Relaxed structures: Ta6V2Pd

In Ta6V2Pd, every Pd atom was replaced by Pt or Au. Each began in the structure of Ta6V2Pd, and the atoms and the lattice relaxed within its symmetry.

Ta6V2Pd (Immm), relaxed in HSE12s:
{"group": "Immm", "cell": {"a": 3.258, "b": 9.484, "c": 9.684}, "sites": [["Pd", "2a", 0, 0, 0], ["Ta", "4i", 0, 0, 0.3438], ["Ta", "8l", 0, 0.327, 0.3378], ["V", "4g", 0, 0.3317, 0]]}

Ta6V2Pt (Immm), relaxed in PBEsol:
{"group": "Immm", "cell": {"a": 3.282, "b": 9.401, "c": 9.527}, "sites": [["Pt", "2a", 0, 0, 0], ["Ta", "4i", 0, 0, 0.3401], ["Ta", "8l", 0, 0.3295, 0.3362], ["V", "4g", 0, 0.3321, 0]]}

Ta6V2Pt (Immm), relaxed in HSE06:
{"group": "Immm", "cell": {"a": 3.28, "b": 9.475, "c": 9.627}, "sites": [["Pt", "2a", 0, 0, 0], ["Ta", "4i", 0, 0, 0.3425], ["Ta", "8l", 0, 0.3283, 0.3373], ["V", "4g", 0, 0.332, 0]]}

Ta6V2Au (Immm), relaxed in PBEsol:
{"group": "Immm", "cell": {"a": 3.344, "b": 9.393, "c": 9.515}, "sites": [["Au", "2a", 0, 0, 0], ["Ta", "4i", 0, 0, 0.3401], ["Ta", "8l", 0, 0.3275, 0.3343], ["V", "4g", 0, 0.3329, 0]]}

Ta6V2Au (Immm), relaxed in HSE06:
{"group": "Immm", "cell": {"a": 3.355, "b": 9.465, "c": 9.599}, "sites": [["Au", "2a", 0, 0, 0], ["Ta", "4i", 0, 0, 0.3417], ["Ta", "8l", 0, 0.3262, 0.3352], ["V", "4g", 0, 0.3329, 0]]}

Ta6V2Au (Immm), relaxed in HSE12s:
{"group": "Immm", "cell": {"a": 3.343, "b": 9.46, "c": 9.633}, "sites": [["Au", "2a", 0, 0, 0], ["Ta", "4i", 0, 0, 0.3425], ["Ta", "8l", 0, 0.3258, 0.3357], ["V", "4g", 0, 0.3326, 0]]}
